Relaxed point defects in Zr2GeN (P63/mmc)

Each is one defect in a periodic cell, named by the atoms that it adds and removes. Nearby atoms may have rearranged, and its site needn't be the most stable one. Unless it was free, the lattice is the bulk crystal's, which may come from another functional.

One interstitial Be atom (BeGe18N18Zr36), relaxed in r2SCAN with the lattice free:
73
Lattice="4.9503 8.5742 0 4.9503 -8.5742 0 0 0 -13.4841" pbc="T T T"
Zr 6.602 -1.9 -12.291
Zr 4.976 0.917 -12.291
Zr 8.228 0.917 -12.291
Zr 4.971 -4.797 -12.156
Zr 3.306 -1.926 -12.246
Zr 1.652 0.952 -12.156
Zr 3.283 3.777 -12.156
Zr 6.602 3.784 -12.246
Zr 4.948 6.649 -12.246
Ge 4.703 -6.835 -10.118
Ge 3.235 -3.795 -10.118
Ge 6.602 -3.546 -10.118
Ge 1.652 -1.052 -10.118
Ge 4.961 -0.97 -10.118
Ge 8.243 -0.97 -10.118
Ge 3.551 1.739 -10.118
Ge 6.602 1.873 -10.118
Be 1.652 2.836 -10.118
Ge 5.019 4.779 -10.118
Zr 4.971 -4.797 -8.081
Zr 1.652 0.952 -8.081
Zr 3.283 3.777 -8.081
Zr 3.306 -1.926 -7.991
Zr 6.602 3.784 -7.991
Zr 4.948 6.649 -7.991
Zr 6.602 -1.9 -7.945
Zr 4.976 0.917 -7.945
Zr 8.228 0.917 -7.945
N 3.312 -5.731 -6.746
N 4.95 -2.893 -6.746
N 0.013 -0.018 -6.746
N 3.29 -0.018 -6.746
N 6.602 -0.022 -6.672
N 1.652 2.836 -6.744
N 4.942 2.843 -6.746
N 3.303 5.681 -6.746
N 6.602 5.694 -6.749
Zr 4.959 -6.687 -5.509
Zr 3.305 -3.835 -5.486
Zr 6.602 -3.842 -5.509
Zr 1.652 -0.972 -5.486
Zr 4.947 -0.978 -5.459
Zr 8.257 -0.978 -5.459
Zr 3.295 1.887 -5.509
Zr 6.602 1.888 -5.459
Zr 4.949 4.739 -5.486
Ge 4.969 -4.796 -3.376
Ge 6.602 -1.985 -3.376
Ge 3.278 -1.942 -3.376
Ge 1.652 0.95 -3.376
Ge 4.902 0.959 -3.376
Ge 8.302 0.959 -3.376
Ge 3.285 3.778 -3.376
Ge 6.602 3.816 -3.376
Ge 4.976 6.633 -3.376
Zr 3.305 -3.835 -1.266
Zr 1.652 -0.972 -1.266
Zr 4.947 -0.978 -1.293
Zr 8.257 -0.978 -1.293
Zr 6.602 1.888 -1.293
Zr 4.949 4.739 -1.266
Zr 4.959 -6.687 -1.244
Zr 6.602 -3.842 -1.244
Zr 3.295 1.887 -1.244
N 6.602 -0.022 -0.08
N 3.312 -5.731 -0.007
N 4.95 -2.893 -0.007
N 0.013 -0.018 -0.007
N 3.29 -0.018 -0.007
N 1.652 2.836 -0.009
N 4.942 2.843 -0.007
N 3.303 5.681 -0.007
N 6.602 5.694 -0.003
